Relaxed structures from a DFT study of an O vacancy in amorphous In-Zn oxide (In:Zn = 2:1)

They can include metastable forms and reference structures, such as a clean host or a free molecule. Learned potentials proposed many of the starting structures, and made any amorphous part.

A periodic cell (In48O95Zn24), relaxed in HSE06:
167
Lattice="13.0111 0 0 0 13.0111 0 0 0 13.0111" pbc="T T T"
O 4.974 6.235 0.131
In 12.132 8.176 0.075
O 8.216 6.508 0.225
Zn 1.702 6.409 0.26
In 1.931 9.651 0.291
O 7.941 2.785 0.409
O 4.272 3.542 0.392
O 5.625 8.967 0.384
In 11.95 4.085 0.629
O 11.125 2.059 0.844
In 2.268 3.058 0.78
In 2.05 12.83 0.832
O 12.786 6.071 0.858
O 6.676 11.395 1.018
Zn 6.058 3.016 1.126
O 2.695 7.933 1.174
O 10.716 11.167 1.271
Zn 6.662 0.239 1.369
O 9.976 4.549 1.396
In 6.487 7.167 1.368
O 3.119 11.15 1.406
O 0.089 12.638 1.364
Zn 5.024 10.471 1.464
O 10.778 8.073 1.63
O 0.321 9.439 1.588
In 9.315 9.541 1.563
O 2.326 5.016 1.714
O 6.401 4.879 1.889
In 9.304 2.509 1.972
In 9.557 6.469 1.963
O 2.45 1.463 2.067
In 4.309 5.335 2.09
O 8.332 0.657 2.477
In 12.307 1.336 2.502
O 0.16 3.466 2.509
Zn 9.599 12.272 2.501
Zn 0.616 5.441 2.565
O 8.079 7.875 2.623
O 5.886 1.593 2.675
In 12.388 10.97 2.718
Zn 1.477 8.288 2.777
O 5.023 7.134 2.914
O 8.918 10.599 3.295
In 3.988 1.812 3.413
O 5.068 10.333 3.393
Zn 2.969 11.19 3.4
O 11.255 12.615 3.473
O 10.638 2.257 3.648
O 8.193 3.39 3.725
Zn 6.565 4.566 3.758
O 4.564 3.934 3.851
O 0.68 6.853 3.871
In 7.037 10.48 3.93
O 9.991 6.131 3.998
O 2.508 9.348 4.013
O 1.009 11.695 3.97
In 7.359 1.463 4.33
O 12.107 9.344 4.306
O 3.685 12.87 4.278
In 4.508 8.534 4.373
O 12.942 1.411 4.617
In 0.666 3.392 4.639
In 10.08 4.051 4.593
Zn 8.188 7.391 4.632
In 11.676 7.197 4.721
O 2.523 2.312 4.819
O 12.035 4.63 5.116
O 6.743 12.222 5.096
In 10.857 0.653 5.187
O 7.005 5.83 5.187
O 6.846 8.778 5.156
In 1.676 0.415 5.297
In 0.998 10.186 5.419
Zn 10.727 9.866 5.637
O 8.858 1.036 5.765
O 1.91 4.69 5.813
In 1.787 6.714 5.806
O 3.858 7.177 5.801
O 6.304 2.523 5.865
In 3.826 3.755 5.874
O 9.872 8.05 5.927
In 4.654 11.955 5.873
O 4.572 9.938 6.233
O 10.094 11.559 6.215
O 2.408 11.689 6.331
O 9.45 3.743 6.552
In 7.399 4.272 6.559
Zn 5.632 6.593 6.62
O 12.69 6.852 6.571
O 1.617 8.637 6.629
In 8.19 12.234 6.684
O 12.394 10.233 6.88
Zn 6.338 9.371 6.952
O 11.271 0.8 7.231
O 5.067 4.828 7.212
O 1.226 0.98 7.318
In 12.262 4.867 7.285
O 3.861 2.35 7.418
O 5.408 12.83 7.584
In 9.407 7.122 7.749
Zn 12.934 8.481 7.662
In 3.422 8.722 7.66
O 7.642 6.059 7.83
In 5.78 1.889 7.894
In 9.382 2.074 7.905
O 7.337 10.689 7.903
In 11.493 11.801 7.946
O 5.396 8.057 8.038
In 12.662 2.213 8.082
In 2.041 12.233 8.277
O 7.434 3.162 8.438
O 10.778 5.786 8.414
O 8.315 0.318 8.482
O 2.653 6.833 8.531
Zn 3.909 5.313 8.751
Zn 2.708 2.15 8.883
O 2.585 10.256 8.99
O 0.188 12.007 9.215
In 6.341 12.146 9.308
O 10.873 2.393 9.354
O 9.491 8.391 9.387
Zn 8.383 9.958 9.405
O 12.951 8.633 9.541
O 10.312 11.054 9.463
In 7.19 4.967 9.578
O 2.857 0.362 9.804
O 0.901 2.358 9.78
O 5.858 1.149 9.989
O 3.376 3.797 10.008
O 5.362 5.869 10.049
Zn 5.424 7.829 9.997
O 0.141 5.608 10.067
Zn 9.302 12.553 10.165
In 1.606 7.224 10.286
Zn 11.065 9.197 10.319
In 11.082 5.648 10.443
In 0.591 10.404 10.44
O 7.759 11.428 10.633
O 8.828 5.685 10.684
O 6.99 8.716 10.665
Zn 3.596 10.343 10.651
In 1.386 4.127 10.772
Zn 1.049 0.741 10.923
O 3.701 8.418 10.909
O 5.07 11.5 10.981
O 9.115 1.039 11.331
In 4.31 0.48 11.363
In 10.985 1.942 11.437
O 6.756 3.886 11.358
In 7.233 1.832 11.499
In 8.682 7.695 11.464
O 12.279 0.352 11.621
O 10.855 7.443 11.558
In 4.569 4.759 11.677
O 2.524 5.724 11.658
O 10.749 4.048 11.817
O 2.022 11.073 11.823
O 12.033 10.133 11.853
O 0.988 8.134 12.084
In 6.827 10.325 12.168
O 2.526 1.1 12.328
In 8.598 4.569 12.533
O 0.652 3.394 12.585
Zn 4.134 7.872 12.701
O 8.665 9.411 12.676
O 5.79 1.052 12.786
Zn 11.792 11.893 12.789
